Relaxed structures: amorphous Hf51La37Ti12 oxide

A learned potential made each cell by melting and quenching, and DFT then relaxed it at 0 K.

A cell of the glass, with its volume free (Hf18La14O65Ti4), relaxed in r2SCAN+rVV10:
101
Lattice="11.1862 0 0 0 11.1862 0 0 0 11.1862" pbc="T T T"
La 3.614 4.313 0.044
Hf 0.358 0.241 0.24
O 7.296 2.644 0.443
O 8.645 4.714 0.373
Hf 10.602 5.763 0.394
O 4.475 2.114 0.463
O 0.213 7.811 0.69
O 4.579 8.225 0.714
O 2.146 10.556 0.743
O 10.095 1.566 0.827
O 5.838 5.481 0.776
Hf 6.142 1.049 0.948
O 1.46 5.535 0.869
Ti 9.612 8.379 1.27
O 7.717 8.581 1.287
La 2.351 8.074 1.355
O 4.509 11.052 1.524
Hf 6.153 7.341 1.566
Hf 2.954 1.266 1.664
Hf 7.146 4.246 1.85
O 9.713 6.691 2.053
O 2.86 3.459 2.174
O 10.738 4.33 2.265
O 0.997 0.836 2.409
O 10.185 9.501 2.654
O 6.774 0.631 2.779
Hf 1.413 4.926 2.835
O 7.426 5.952 2.903
O 5.707 3.368 2.979
O 2.759 6.414 2.98
La 10.321 1.943 3.233
O 8.471 3.459 3.158
O 5.372 7.701 3.357
O 3.023 9.091 3.475
O 3.594 1.333 3.63
La 5.143 10.231 3.609
Hf 9.479 5.388 3.689
Hf 3.992 3.394 4.024
O 0.203 5.969 4.181
Hf 9.177 9.536 4.349
La 1.485 10.596 4.379
O 9.06 0.345 4.506
O 2.013 3.758 4.473
La 7.051 2.014 4.644
Hf 3.589 7.332 4.572
O 9.157 7.316 4.751
O 7.22 9.314 4.828
O 4.317 5.427 5.004
O 10.369 3.701 5.207
La 6.808 6.754 5.245
O 0.461 1.243 5.508
O 8.046 4.746 5.472
O 10.726 9.584 5.616
O 5.659 0.243 5.667
O 4.817 2.773 5.766
O 2.04 7.885 5.77
Hf 0.99 3.135 6.045
O 4.902 8.306 5.958
O 3.018 10.842 6.1
La 11.023 7.143 6.209
O 8.402 1.959 6.688
Hf 6.464 9.83 6.664
Hf 4.176 1.117 6.904
Hf 9.135 3.891 6.855
O 1.396 5.051 6.929
O 2.608 2.441 7.155
La 10.262 0.171 7.263
O 7.323 8.2 7.444
La 3.95 4.752 7.452
O 6.082 5.934 7.502
La 2.762 9.052 7.616
O 9.937 5.486 7.708
O 7.901 10.833 7.672
O 11.089 2.873 7.833
O 5.761 1.462 8.182
Ti 5.562 7.565 8.218
O 5.108 9.575 8.22
Ti 7.535 1.542 8.307
O 3.794 7.069 8.332
O 10.518 9.009 8.369
Hf 0.469 4.801 8.722
O 3.224 0.493 8.756
O 8.168 3.393 8.775
Hf 1.82 1.873 9.109
O 2.228 3.92 9.323
O 0.359 0.534 9.36
O 5.039 4.352 9.45
O 8.741 1.051 9.617
La 7.052 5.303 9.727
O 0.437 6.516 9.671
La 8.088 9.331 9.742
O 1.813 8.894 9.848
O 6.323 7.581 9.872
Ti 0.07 8.373 9.927
O 10.72 4.004 10.361
La 4.227 10.16 10.479
O 9.346 7.389 10.624
Hf 9.149 2.751 10.718
O 6.456 10.86 10.759
O 10.241 9.844 11.049
O 1.806 1.845 11.118

A cell of the glass, with its volume free (Hf18La12O64Ti5), relaxed in r2SCAN+rVV10:
99
Lattice="11.0274 0 0 0 11.0274 0 0 0 11.0274" pbc="T T T"
O 7.65 1.203 0.076
O 5.379 6.816 0.246
O 2.202 10.358 0.394
O 2.134 7.521 0.514
O 10.707 9.068 0.567
O 6.231 9.194 0.665
O 8.54 3.465 0.835
La 1.794 4.509 0.916
Ti 6.597 2.539 1.098
O 5.929 4.351 1.147
O 10.812 6.112 1.196
Hf 3.257 0.85 1.308
O 10.454 0.946 1.283
Ti 9.585 10.32 1.407
O 7.911 6.477 1.553
O 4.946 1.892 1.719
Hf 9.329 4.909 1.919
O 2.271 2.503 2.072
Hf 5.278 6.011 2.124
La 1.453 9.008 2.322
O 4.117 10.091 2.289
O 3.371 5.71 2.457
O 7.978 10.48 2.465
O 10.985 3.78 2.622
Hf 6.1 9.63 2.648
O 7.03 2.504 2.847
O 1.957 0.223 3.04
O 10.341 9.854 2.988
Hf 0.525 1.848 3.059
O 5.749 7.746 3.117
O 9.616 1.393 3.728
O 8.722 4.623 3.828
O 5.596 5.169 3.936
La 4.76 2.969 3.988
Ti 8.965 10.655 4.213
O 5.609 10.747 4.262
O 2.524 8.729 4.405
Hf 3.6 10.505 4.396
Hf 8.157 2.651 4.529
O 7.931 9.12 4.744
La 3.472 6.442 4.792
La 7.313 6.531 4.804
O 0.712 2.272 5.013
O 3.425 1.366 5.068
O 9.767 7.028 5.169
La 10.955 4.725 5.442
O 8.054 0.702 5.5
O 6.455 2.887 5.58
O 2.839 4.111 5.557
O 10.229 10.11 5.579
O 5.297 7.265 5.966
Ti 9.362 8.52 6.031
O 9.221 3.201 6.148
O 4.041 9.944 6.258
Hf 2.252 2.267 6.42
O 1.909 6.635 6.43
La 6.379 10.239 6.533
La 10.11 1.155 7.029
O 7.478 5.535 6.956
O 7.704 7.999 7.042
La 2.195 8.861 7.124
O 1.349 0.626 7.49
O 10.417 5.514 7.457
O 0.805 3.402 7.565
La 7.18 3.38 7.747
O 10.149 8.256 7.684
O 3.613 2.667 7.859
Hf 5.76 7.12 7.874
La 2.735 5.135 8.077
O 5.157 5.142 8.193
Hf 8.845 6.485 8.162
O 6.097 0.776 8.353
O 8.424 10.508 8.362
O 3.816 7.506 8.467
O 9.285 2.475 8.787
Ti 10.628 4.194 8.902
O 3.362 10.602 8.852
O 6.119 8.905 9.065
Hf 4.407 1.476 9.243
O 8.978 4.828 9.345
O 0.946 9.099 9.296
Hf 9.84 9.498 9.345
O 7.009 6.385 9.462
Hf 1.597 0.13 9.611
O 0.846 5.612 9.62
O 10.572 0.372 9.722
O 5.787 2.955 9.979
O 9.33 7.499 9.974
Hf 6.812 10.648 9.986
Hf 5.395 4.945 10.211
O 3.49 4.806 10.371
O 2.692 1.676 10.467
La 3.977 8.828 10.517
O 0.066 3.328 10.575
Hf 9.568 2.046 10.737
Hf 0.404 7.27 10.681
O 4.993 0.196 10.785
O 8.432 9.633 10.883
Hf 7.423 7.624 11.022

A cell of the glass, with its volume free (Hf19La14O67Ti4), relaxed in r2SCAN+rVV10:
104
Lattice="11.3316 0 0 0 11.3316 0 0 0 11.3316" pbc="T T T"
La 3.655 0.575 0.02
O 9.506 2.79 0.042
Hf 2.763 4.126 0.101
O 5.919 1.61 0.234
O 0.936 2.991 0.332
La 0.645 7.03 0.342
O 7.586 9.117 0.447
O 4.983 9.759 0.38
O 4.746 4.881 0.677
O 10.582 5.104 0.81
Ti 4.583 7.963 0.81
Ti 5.742 3.203 1.171
Hf 8.688 4.419 1.278
O 3.834 2.747 1.365
O 10.13 8.283 1.374
La 11.024 1.361 1.506
La 7.035 11.212 1.502
O 1.848 5.211 1.605
Hf 8.133 7.503 1.624
O 9.262 11.082 1.636
O 6.082 7.278 1.783
O 2.758 0.424 2.07
O 3.611 7.813 2.31
O 7.079 3.01 2.372
O 8.208 5.751 2.706
O 9.873 3.546 2.783
Hf 0.344 4.549 2.842
O 1.159 2.59 3.085
O 5.95 10.225 3.058
Hf 3.222 2.117 3.224
La 3.609 9.937 3.423
O 8.276 8.412 3.501
La 4.962 6.224 3.625
La 10.212 9.897 3.562
O 11.078 6.362 3.699
O 10.309 1.023 3.807
O 3.958 3.974 3.864
O 4.701 1.047 3.983
O 1.071 10.922 4.086
La 8.524 2.262 4.545
O 2.121 8.447 4.576
Hf 6.909 9.495 4.642
O 1.275 4.665 4.685
O 5.286 8.256 4.82
Hf 0.612 1.513 4.918
O 8.439 10.909 4.893
Hf 1.222 6.76 5.085
O 2.574 2.208 5.238
La 8.803 6.519 5.19
O 3.203 6.073 5.359
Ti 2.983 4.211 5.461
O 6.472 5.743 5.581
O 3.419 10.64 5.712
O 10.682 2.795 5.79
O 11.153 8.581 5.819
Hf 1.536 9.95 5.862
Hf 4.859 0.777 5.991
O 6.494 2.263 6.008
O 7.766 8.405 6.159
O 8.537 4.19 6.342
O 6.161 10.642 6.268
O 0.561 0.322 6.544
O 4.543 4.027 6.616
Hf 6.534 4.146 6.849
O 0.865 6.432 7.026
La 5.603 7.667 7.065
La 8.391 10.542 7.329
O 2.238 4.026 7.471
O 9.605 6.808 7.457
Hf 9.982 3.309 7.57
O 4.02 1.255 7.749
O 1.635 9.381 7.792
O 8.872 1.728 7.875
Hf 11.145 8.09 7.968
O 3.577 7.115 8.097
Hf 3.848 3.083 8.371
O 6.826 5.745 8.443
O 10.353 9.95 8.44
Hf 2.14 5.807 8.476
O 5.89 3.406 8.836
O 4.874 9.395 8.754
La 0.879 0.418 8.87
O 7.685 8.381 8.905
O 11.328 2.727 9.018
O 9.51 4.555 9.202
Hf 8.684 6.505 9.223
O 1.261 7.499 9.347
Hf 2.984 8.775 9.266
O 3.785 4.921 9.649
O 7.46 11.046 9.834
La 7.668 2.1 9.875
O 10.229 7.612 9.888
O 2.469 10.542 10.045
O 2.987 2.475 10.112
Hf 6.371 9.276 10.067
O 1.21 5.034 10.199
Hf 5.732 5.334 10.205
Ti 11.035 3.764 10.546
O 5.611 7.298 10.486
La 9.684 9.791 10.825
O 11.231 0.105 10.904
O 3.029 7.77 11.066
O 6.98 3.995 11.28
O 8.209 6.182 11.299

A cell of the glass, with its volume free (Hf19La14O67Ti4), relaxed in r2SCAN+rVV10:
104
Lattice="11.3829 0 0 0 11.3829 0 0 0 11.3829" pbc="T T T"
O 8.461 6.088 0
O 4.419 1.965 0.076
O 10.677 2.273 0.252
O 1.961 3.34 0.482
O 4.558 4.906 0.701
Hf 0.122 4.07 0.969
La 9.986 7.488 1.074
O 0.856 6.033 1.214
O 6.282 9.42 1.329
O 8.121 11.318 1.432
Hf 3.649 3.401 1.587
La 7.06 4.974 1.6
La 4.444 8.012 1.645
O 2.934 11.158 1.643
La 10.425 0.254 1.75
O 9.638 4.407 1.769
Ti 7.575 9.865 2.454
O 5.406 3.291 2.733
O 9.691 9.533 2.686
O 2.558 2.406 3.109
O 0.475 4.096 3.091
O 5.664 6.242 3.127
O 3.13 4.873 3.17
Hf 1.279 6.101 3.217
O 7.853 7.977 3.223
O 2.338 7.801 3.277
O 9.38 1.735 3.44
O 0.604 0.084 3.488
Hf 2.554 0.453 3.531
O 10.742 6.852 3.452
Hf 9.812 3.691 3.729
La 6.976 1.75 3.832
O 7.822 4.117 3.795
O 5.074 8.757 3.88
O 6.874 10.732 3.882
Hf 4.955 4.603 4.248
O 4.604 0.836 4.25
Hf 9.633 8.323 4.331
O 2.995 10.174 4.639
Hf 6.411 7.491 4.651
Hf 1.737 3.427 4.789
Ti 2.076 8.629 4.926
O 11.304 2.57 5.109
Hf 5.158 10.399 5.092
O 1.418 5.598 5.171
O 0.23 8.659 5.286
La 10.611 0.198 5.412
O 5.946 3.191 5.479
O 9.849 4.618 5.537
O 2.379 1.445 5.574
O 3.591 3.817 5.619
O 9.07 9.829 5.572
O 5.606 5.934 5.712
O 8.316 7.263 5.703
Hf 4.43 1.863 6.137
O 6.347 0.743 6.216
O 3.018 7.912 6.23
O 6.208 8.973 6.228
O 9.144 1.891 6.637
La 7.588 4.795 6.665
La 10.973 6.48 6.799
O 4.109 11.03 6.793
Hf 10.712 3.213 6.987
O 1.232 3.922 7.085
La 3.119 5.757 7.122
Hf 8.114 8.987 7.236
O 0.402 11.365 7.35
Hf 2.341 0.226 7.722
Hf 7.599 1.157 7.764
O 3.562 1.961 7.944
O 9.789 4.716 7.943
O 9.747 8.136 7.923
O 8.45 10.752 8.131
O 7.123 3.124 8.33
La 4.545 9.083 8.353
O 4.586 6.845 8.518
O 0.93 7.143 8.53
O 2.341 9.81 8.516
O 11.192 2.372 8.811
O 7.584 5.975 8.884
O 6.911 8.715 8.948
La 0.009 9.422 9
O 6.119 0.804 9.21
O 4.622 4.093 9.298
La 2.054 3.142 9.396
O 2.527 5.354 9.498
O 2.133 0.718 9.819
O 8.674 1.502 9.753
Hf 5.809 2.679 9.911
La 8.952 4.231 10.008
Ti 10.394 1.308 10.086
Ti 7.467 7.26 10.174
Hf 4.389 5.886 10.275
O 11.288 4.946 10.541
Hf 1.253 6.588 10.496
O 4.677 10.196 10.574
La 7.288 10.564 10.613
O 10.636 11.032 10.721
O 0.172 8.204 10.988
O 8.548 8.628 11.004
Hf 3.489 0.199 11.184
O 7.03 3.447 11.226
O 5.928 7.005 11.167
O 3.09 7.24 11.183

A cell of the glass, with its volume free (Hf18La12O64Ti5), relaxed in r2SCAN+rVV10:
99
Lattice="11.1201 0 0 0 11.1201 0 0 0 11.1201" pbc="T T T"
O 6.495 3.54 0.09
Hf 5.346 8.45 0.124
O 1.16 7.595 0.178
O 3.614 0.226 0.402
Hf 0.359 2.573 0.449
O 3.795 4.328 0.408
Ti 5.797 5.227 0.492
O 7.48 6.029 0.519
La 8.135 1.898 0.682
Hf 3.643 2.232 0.754
Hf 8.171 9.479 0.788
La 9.94 5.721 0.981
O 3.754 8.63 1.287
O 10.431 1.284 1.674
O 1.877 1.757 1.71
O 9.31 8.258 1.842
O 6.476 8.682 1.838
O 0.168 3.932 1.877
La 2.767 6.412 1.878
O 5.286 5.76 2.11
O 7.702 11.011 2.074
O 1.082 10.059 2.17
O 4.767 2.16 2.449
La 5.108 10.674 2.436
O 0.462 6.406 2.489
Ti 0.763 0.599 2.743
O 8.144 2.33 3.069
La 7.27 6.813 3.133
O 9.177 5.12 3.245
Ti 0.409 4.773 3.508
O 2.145 4.639 3.671
La 0.152 8.349 3.662
Hf 8.534 0.507 3.804
O 2.522 7.582 3.859
Ti 5.255 3.018 4.116
O 10.414 11.114 4.166
O 4.262 9.993 4.349
O 1.564 0.877 4.351
O 6.684 4.198 4.365
Hf 8.726 3.694 4.523
O 10.83 3.241 4.72
O 5.736 7.358 4.892
O 8.591 7.592 4.917
O 5.577 1.501 5.042
O 0.194 5.971 5.022
O 7.262 10.717 5.002
Hf 3.884 8.176 5.166
O 4.213 3.85 5.285
O 8.81 1.746 5.544
Hf 0.014 1.432 5.674
La 3.564 0.301 6.11
La 2.082 4.86 6.138
O 10.787 8.463 6.074
O 2.223 9.384 6.112
O 8.721 4.852 6.237
Hf 9.81 6.613 6.244
O 1.798 1.827 6.547
La 5.954 5.162 6.482
La 7.168 8.793 6.461
Hf 7.045 1.083 6.564
O 3.678 6.567 6.563
O 4.65 9.029 6.976
O 6.653 2.969 7.117
Ti 0.755 9.375 7.135
O 11.112 11.03 7.319
O 8.227 10.817 7.545
O 10.545 2.187 7.724
O 0.04 5.878 7.689
O 8.649 7.417 7.73
O 5.535 0.496 7.812
O 6.142 7.066 8.017
O 1.852 3.701 8.167
Hf 4.248 7.544 8.305
Hf 1.427 1.733 8.548
La 9.684 4.117 8.577
O 4.662 4.34 8.599
O 2.823 0.27 8.656
Hf 9.482 0.544 8.85
O 0.92 8.715 8.831
O 7.408 4.809 8.952
O 2.645 6.422 9.023
Hf 6.231 3.13 9.12
O 8.063 1.958 9.205
Hf 7.732 6.753 9.419
Hf 0.643 6.772 9.507
Hf 4.673 0.03 9.602
Hf 2.882 4.505 9.678
O 4.09 9.089 9.687
O 9.714 6.437 9.892
O 0.137 1.026 9.998
O 4.847 1.97 10.125
O 2.158 2.588 10.39
O 5.13 6.602 10.409
O 7.343 8.427 10.386
O 0.943 4.967 10.466
O 8.997 10.812 10.611
O 9.733 3.396 10.898
La 1.852 9.728 11.03
O 5.991 10.459 11.03

A cell of the glass, with its volume free (Hf18La14O65Ti4), relaxed in r2SCAN+rVV10:
101
Lattice="11.2727 0 0 0 11.2727 0 0 0 11.2727" pbc="T T T"
La 5.762 2.477 0.053
Hf 9.618 6.116 0.346
O 1.768 0.639 0.404
O 9.42 4.128 0.428
O 5.608 8.331 0.463
O 8.088 1.991 0.588
O 0.696 8.815 0.577
O 10.281 0.157 0.986
O 3.548 3.109 1.069
O 0.783 3.365 1.105
O 2.663 6.926 1.154
La 4.721 10.332 1.506
Hf 0.706 10.505 1.503
Hf 8.307 0.251 1.669
O 10.957 6.569 1.787
O 7.952 9.379 1.803
La 6.006 6.102 1.935
O 6.409 3.695 2.037
Hf 2.082 2.217 2.06
Hf 8.381 3.648 2.119
O 6.364 0.566 2.232
O 8.44 5.739 2.242
O 2.396 9.494 2.441
Hf 1.254 7.634 2.477
O 3.521 0.834 2.773
O 9.117 1.978 2.903
O 11.086 9.309 3.129
O 0.896 0.462 3.307
La 9.179 7.538 3.531
O 6.305 7.785 3.513
O 2.413 6.466 3.646
La 4.956 2.456 3.659
O 2.423 3.231 3.711
O 8.686 11.078 3.777
O 4.539 9.958 3.969
O 5.17 5.06 4.144
Hf 2.674 10.787 4.113
O 8.278 3.911 4.357
La 6.765 9.974 4.427
Hf 10.56 10.857 4.457
O 0.083 6.985 4.563
La 4.148 7.636 4.563
Hf 8.331 1.917 4.873
La 1.398 4.81 5.046
O 6.499 1.105 5.058
O 2.181 8.998 5.123
O 9.697 9.15 5.495
O 10.084 1.246 5.559
O 8.51 6.685 5.599
O 3.194 0.29 5.866
Ti 4.91 4.808 5.87
Hf 0.305 8.389 5.93
O 4.584 3.071 5.976
O 3.43 5.879 6.147
O 0.572 10.559 6.059
Hf 8.301 4.763 6.305
O 6.807 8.762 6.497
O 7.854 2.788 6.675
O 1.697 2.956 6.705
O 10.253 4.355 6.81
O 4.077 8.518 6.85
O 6.336 5.273 6.878
Hf 2.661 10.104 7.09
Hf 8.531 7.913 7.303
La 0.118 1.361 7.426
La 5.771 1.776 7.542
O 1.189 5.668 7.502
O 10.557 7.409 7.465
O 1.6 8.362 7.593
Hf 2.939 6.792 7.956
Ti 10.723 5.62 8.087
O 8.584 5.967 8.118
Hf 5.634 9.162 8.072
O 6.896 10.994 8.113
Ti 2.467 3.34 8.287
O 9.464 9.591 8.346
O 4.2 10.61 8.388
O 3.465 4.853 8.707
O 1.523 10.947 8.654
O 3.507 1.947 8.885
O 9.613 1.081 9.013
O 4.665 7.488 9.018
Ti 8.474 10.934 9.047
O 7.209 8.293 9.065
O 6.254 3.288 9.274
La 6.291 5.599 9.339
O 1.022 3.087 9.377
La 0.234 8.567 9.67
O 2.175 6.998 9.826
O 10.846 5.799 9.941
Hf 3.05 0.205 10.007
O 3.245 9.593 10.794
O 7.913 10.631 10.782
Hf 3.803 7.661 10.934
O 9.542 8.056 10.914
O 4.759 0.517 10.985
La 10.497 2.227 10.999
La 2.253 4.845 11.216
O 4.688 5.703 11.179
O 7.562 6.46 11.234
Hf 7.643 8.601 11.199
